Relaxed surfaces of Co3Ni13 (Amm2)

Miller indices refer to the conventional cell with roughly a = 5.0 Å, b = 8.1 Å, c = 8.6 Å. A slab's termination, or an adsorbate's site, needn't be the most stable one. Unless it was free, the lattice is the bulk crystal's, which may come from another functional.

A (010) slab (6 Co and 26 Ni atoms, net moment 28.6 μB), relaxed in RPBE with the first 16 atoms held:
32
Lattice="5.0239 0 0 0 8.71 0 0 0 20.1971" pbc="T T F"
Ni 0 1.466 5.819
Ni 2.512 1.468 5.822
Ni 1.248 3.629 5.811
Ni 3.776 3.629 5.811
Ni 0 5.805 5.817
Ni 2.512 5.817 5.81
Ni 1.257 7.992 5.808
Ni 3.767 7.992 5.808
Ni 0 0.017 7.831
Ni 2.512 0.016 7.831
Co 1.247 2.196 7.831
Co 3.777 2.196 7.831
Co 0 4.357 7.831
Ni 2.512 4.355 7.831
Ni 1.254 6.536 7.831
Ni 3.77 6.536 7.831
Ni 0 1.463 9.879
Ni 2.512 1.463 9.866
Ni 1.258 3.636 9.872
Ni 3.766 3.636 9.872
Ni 0 5.809 9.889
Ni 2.512 5.806 9.895
Ni 1.26 7.991 9.894
Ni 3.764 7.991 9.894
Ni 2.512 0.008 11.919
Ni 1.256 2.178 11.913
Ni 3.768 2.178 11.913
Ni 0 4.373 11.916
Ni 2.512 4.378 11.918
Co 1.247 6.555 11.882
Co 3.777 6.555 11.882
Co 0 8.694 11.891

A (010) slab with O added as an adsorbate (6 Co, 26 Ni and 1 O atoms, net moment 29 μB), relaxed in RPBE with the first 16 atoms held:
33
Lattice="5.0239 0 0 0 8.71 0 0 0 20.1971" pbc="T T F"
Ni 0 1.466 5.819
Ni 2.512 1.468 5.822
Ni 1.248 3.629 5.811
Ni 3.776 3.629 5.811
Ni 0 5.805 5.817
Ni 2.512 5.817 5.81
Ni 1.257 7.992 5.808
Ni 3.767 7.992 5.808
Ni 0 0.017 7.831
Ni 2.512 0.016 7.831
Co 1.247 2.196 7.831
Co 3.777 2.196 7.831
Co 0 4.357 7.831
Ni 2.512 4.355 7.831
Ni 1.254 6.536 7.831
Ni 3.77 6.536 7.831
Ni 0 1.461 9.878
Ni 2.512 1.472 9.852
Ni 1.257 3.648 9.858
Ni 3.767 3.648 9.858
Ni 0 5.824 9.899
Ni 2.512 5.824 9.9
Ni 1.251 7.989 9.91
Ni 3.773 7.989 9.91
Ni 2.512 0.072 11.878
Ni 1.254 2.194 11.895
Ni 3.77 2.194 11.895
Ni 0 4.335 11.888
Ni 2.512 4.369 11.888
Co 0 0.036 11.977
Co 1.3 6.539 11.968
Co 3.724 6.539 11.968
O 0 7.248 13.121

A (010) slab with O added as an adsorbate (6 Co, 26 Ni and 1 O atoms, net moment 29 μB), relaxed in RPBE with the first 16 atoms held:
33
Lattice="5.0239 0 0 0 8.71 0 0 0 20.1971" pbc="T T F"
Ni 0 1.466 5.819
Ni 2.512 1.468 5.822
Ni 1.248 3.629 5.811
Ni 3.776 3.629 5.811
Ni 0 5.805 5.817
Ni 2.512 5.817 5.81
Ni 1.257 7.992 5.808
Ni 3.767 7.992 5.808
Ni 0 0.017 7.831
Ni 2.512 0.016 7.831
Co 1.247 2.196 7.831
Co 3.777 2.196 7.831
Co 0 4.357 7.831
Ni 2.512 4.355 7.831
Ni 1.254 6.536 7.831
Ni 3.77 6.536 7.831
Ni 2.512 1.464 9.849
Ni 0 1.477 9.872
Ni 1.268 3.65 9.869
Ni 3.756 3.65 9.869
Ni 0 5.828 9.917
Ni 2.512 5.819 9.884
Ni 1.257 7.985 9.903
Ni 3.767 7.985 9.903
Co 0 0.012 11.872
Ni 2.512 0.06 11.894
Ni 1.257 2.177 11.897
Ni 3.767 2.177 11.897
Ni 0 4.316 11.865
Ni 2.512 4.34 12.003
Co 1.203 6.592 11.968
Co 3.821 6.592 11.968
O 2.512 5.875 13.084

A (010) slab with O added as an adsorbate (6 Co, 26 Ni and 1 O atoms, net moment 28.9 μB), relaxed in RPBE with the first 16 atoms held:
33
Lattice="5.0239 0 0 0 8.71 0 0 0 20.1971" pbc="T T F"
Ni 0 1.466 5.819
Ni 2.512 1.468 5.822
Ni 1.248 3.629 5.811
Ni 3.776 3.629 5.811
Ni 0 5.805 5.817
Ni 2.512 5.817 5.81
Ni 1.257 7.992 5.808
Ni 3.767 7.992 5.808
Ni 0 0.017 7.831
Ni 2.512 0.016 7.831
Co 1.247 2.196 7.831
Co 3.777 2.196 7.831
Co 0 4.357 7.831
Ni 2.512 4.355 7.831
Ni 1.254 6.536 7.831
Ni 3.77 6.536 7.831
Ni 0 1.486 9.865
Ni 2.512 1.455 9.884
Ni 1.259 3.653 9.858
Ni 3.765 3.653 9.858
Ni 0 5.828 9.894
Ni 2.512 5.827 9.91
Ni 1.263 7.991 9.901
Ni 3.76 7.991 9.901
Co 0 0.059 11.836
Ni 1.253 2.202 11.897
Ni 3.771 2.202 11.897
Ni 2.512 4.346 11.891
Ni 0 4.386 11.887
Co 1.216 6.568 11.971
Co 3.807 6.568 11.971
Ni 2.512 0.063 12.05
O 2.512 7.227 13.131

A (010) slab (9 Co and 39 Ni atoms, net moment 46 μB), relaxed in r2SCAN with the first 16 atoms held:
48
Lattice="4.9197 0 0 0 8.5255 0 0 0 24.1027" pbc="T T F"
Ni 0 1.42 11.042
Ni 2.46 1.431 11.037
Ni 1.233 3.557 11.039
Ni 3.686 3.557 11.039
Ni 0 5.683 11.063
Ni 2.46 5.693 11.069
Ni 1.233 7.82 11.066
Ni 3.686 7.82 11.066
Co 0 0.007 13.066
Ni 2.46 0 13.066
Ni 1.228 2.139 13.066
Ni 3.692 2.139 13.066
Ni 0 4.281 13.066
Ni 2.46 4.285 13.066
Co 1.221 6.413 13.066
Co 3.699 6.413 13.066
Ni 1.222 3.554 7.049
Ni 3.698 3.554 7.049
Ni 1.233 7.818 7.047
Ni 3.687 7.818 7.047
Ni 0 1.428 7.058
Ni 2.46 1.434 7.055
Ni 0 5.685 7.058
Ni 2.46 5.697 7.055
Ni 0 0.014 9.032
Ni 2.46 0.015 9.049
Co 1.228 2.148 9.027
Co 3.691 2.148 9.027
Co 0 4.264 9.029
Ni 2.46 4.268 9.047
Ni 1.228 6.4 9.042
Ni 3.692 6.4 9.042
Ni 0 1.413 15.097
Ni 2.46 1.421 15.093
Ni 1.231 3.562 15.101
Ni 3.688 3.562 15.101
Ni 0 5.678 15.069
Ni 2.46 5.702 15.056
Ni 1.232 7.82 15.061
Ni 3.688 7.82 15.061
Co 1.228 2.151 17.038
Co 3.692 2.151 17.038
Ni 2.46 4.295 17.049
Ni 0 0.013 17.071
Ni 2.46 0.026 17.062
Co 0 4.25 17.1
Ni 1.233 6.405 17.061
Ni 3.687 6.405 17.061

A (001) slab (9 Co and 39 Ni atoms, net moment 46.7 μB), relaxed in r2SCAN with the first 16 atoms held:
48
Lattice="4.9197 0 0 0 8.0533 0 0 0 25.4101" pbc="T T F"
Ni 0 2.024 11.273
Ni 2.46 2.029 11.283
Ni 0 6.03 11.273
Ni 2.46 6.024 11.283
Ni 1.228 0 11.991
Ni 3.692 0 11.991
Co 1.221 4.027 12.003
Co 3.699 4.027 12.003
Ni 1.233 2.027 13.41
Ni 3.686 2.027 13.41
Ni 1.233 6.027 13.41
Ni 3.686 6.027 13.41
Ni 0 0 14.134
Ni 2.46 0 14.137
Co 0 4.027 14.122
Ni 2.46 4.027 14.115
Ni 0 1.995 7.119
Ni 2.46 2.01 7.12
Ni 2.46 6.043 7.12
Ni 0 6.059 7.119
Co 1.233 0 7.716
Co 3.687 0 7.716
Ni 1.223 4.027 7.697
Ni 3.697 4.027 7.697
Ni 1.234 2.004 9.168
Ni 3.686 2.004 9.168
Ni 1.234 6.049 9.168
Ni 3.686 6.049 9.168
Co 0 0 9.834
Ni 2.46 0 9.863
Ni 0 4.027 9.865
Ni 2.46 4.027 9.851
Ni 0 2 15.544
Ni 2.46 1.996 15.547
Ni 0 6.054 15.544
Ni 2.46 6.057 15.547
Ni 1.23 4.027 16.245
Ni 3.69 4.027 16.245
Co 1.24 0 16.268
Co 3.679 0 16.268
Ni 1.232 2.002 17.702
Ni 3.688 2.002 17.702
Ni 1.232 6.051 17.702
Ni 3.688 6.051 17.702
Co 0 0 18.288
Ni 2.46 0 18.33
Ni 0 4.027 18.286
Ni 2.46 4.027 18.296

A (101) slab (15 Co and 65 Ni atoms, net moment 78.2 μB), relaxed in r2SCAN with the first 32 atoms held:
80
Lattice="8.0533 0 0 0 9.8431 0 0 0 23.2578" pbc="T T F"
Ni 2 2.454 9.85
Ni 6.053 2.454 9.85
Ni 2.003 4.921 9.85
Ni 6.05 4.921 9.85
Ni 2.027 7.378 9.856
Ni 6.027 7.378 9.856
Ni 2.029 9.833 9.856
Ni 6.024 9.833 9.856
Ni 4.027 2.443 11.28
Co 0 2.453 11.275
Co 0 4.899 11.273
Ni 4.027 4.912 11.273
Ni 0 7.362 11.282
Ni 4.027 7.381 11.271
Ni 0 9.836 11.277
Co 4.027 9.83 11.289
Ni 2.024 1.229 11.981
Ni 6.03 1.229 11.981
Ni 2 3.686 11.987
Ni 6.053 3.686 11.987
Ni 1.997 6.141 11.986
Ni 6.056 6.141 11.986
Ni 2.027 8.605 11.981
Ni 6.027 8.605 11.981
Ni 0 1.22 13.404
Co 4.027 1.207 13.403
Ni 0 3.688 13.402
Ni 4.027 3.669 13.413
Co 0 6.137 13.419
Ni 4.027 6.144 13.407
Ni 0 8.594 13.411
Co 4.027 8.604 13.405
Ni 4.027 0.024 7.093
Co 0 2.481 7.106
Ni 4.027 2.461 7.097
Ni 0 4.932 7.098
Ni 4.027 4.891 7.108
Ni 0 7.388 7.09
Co 4.027 7.374 7.116
Co 0 9.805 7.119
Ni 2 1.227 7.699
Ni 6.054 1.227 7.699
Ni 2.008 3.691 7.701
Ni 6.045 3.691 7.701
Ni 2.016 6.153 7.696
Ni 6.037 6.153 7.696
Ni 2.025 8.612 7.703
Ni 6.029 8.612 7.703
Ni 4.027 1.216 9.149
Co 0 3.69 9.149
Co 4.027 6.148 9.134
Co 4.027 8.595 9.138
Ni 0 1.232 9.153
Ni 4.027 3.692 9.156
Ni 0 6.137 9.156
Ni 0 8.594 9.155
Ni 2.018 2.453 14.097
Ni 6.035 2.453 14.097
Ni 2.007 4.908 14.088
Ni 6.046 4.908 14.088
Ni 2.013 7.374 14.085
Ni 6.04 7.374 14.085
Ni 2.027 9.835 14.088
Ni 6.027 9.835 14.088
Co 4.027 2.426 15.538
Co 0 4.927 15.538
Co 0 7.377 15.546
Ni 0 2.46 15.555
Ni 4.027 4.895 15.551
Ni 4.027 7.366 15.561
Ni 0 9.833 15.56
Ni 4.027 9.828 15.566
Ni 2.02 1.227 16.136
Ni 6.033 1.227 16.136
Ni 1.998 6.134 16.135
Ni 6.056 6.134 16.135
Ni 2.008 8.589 16.128
Ni 6.045 8.589 16.128
Ni 2.016 3.684 16.15
Ni 6.037 3.684 16.15

A (111) slab (9 Co and 39 Ni atoms, net moment 46.5 μB), relaxed in r2SCAN with the first 16 atoms held:
48
Lattice="5.8639 0 0 0.3337 7.647 0 0 0 23.7626" pbc="T T F"
Ni 5.003 0.691 10.785
Ni 0.691 2.609 10.784
Ni 2.22 4.533 10.778
Ni 3.764 6.442 10.776
Co 1.536 0.325 11.109
Ni 3.085 2.231 11.102
Ni 4.643 4.148 11.095
Ni 0.334 6.065 11.093
Ni 3.442 0.38 12.657
Ni 5.003 2.277 12.674
Ni 0.687 4.183 12.675
Ni 2.22 6.111 12.656
Co 1.536 1.896 12.978
Ni 3.083 3.812 12.986
Ni 4.643 5.733 12.981
Co 6.193 7.643 12.98
Ni 2.247 1.345 7.071
Ni 3.802 3.249 7.085
Ni 5.352 5.164 7.087
Ni 1.035 7.073 7.093
Ni 4.636 0.987 7.347
Ni 0.323 2.893 7.346
Co 1.885 4.798 7.337
Ni 3.424 6.738 7.347
Ni 0.679 1.022 8.903
Ni 2.211 2.953 8.887
Ni 3.765 4.864 8.898
Ni 5.325 6.765 8.905
Ni 3.086 0.65 9.208
Ni 4.65 2.569 9.206
Co 0.332 4.485 9.197
Co 1.868 6.379 9.201
Ni 1.883 0.052 14.535
Ni 3.425 1.968 14.547
Ni 4.995 3.856 14.556
Ni 0.668 5.782 14.56
Ni 5.863 1.573 14.872
Co 1.539 3.488 14.895
Ni 3.108 5.394 14.871
Ni 4.645 7.312 14.86
Ni 1.911 1.612 16.419
Ni 3.443 3.521 16.42
Ni 5.005 5.433 16.416
Ni 0.681 7.352 16.416
Ni 4.298 1.259 16.7
Co 5.881 3.164 16.668
Co 1.562 5.077 16.668
Ni 3.079 6.99 16.682
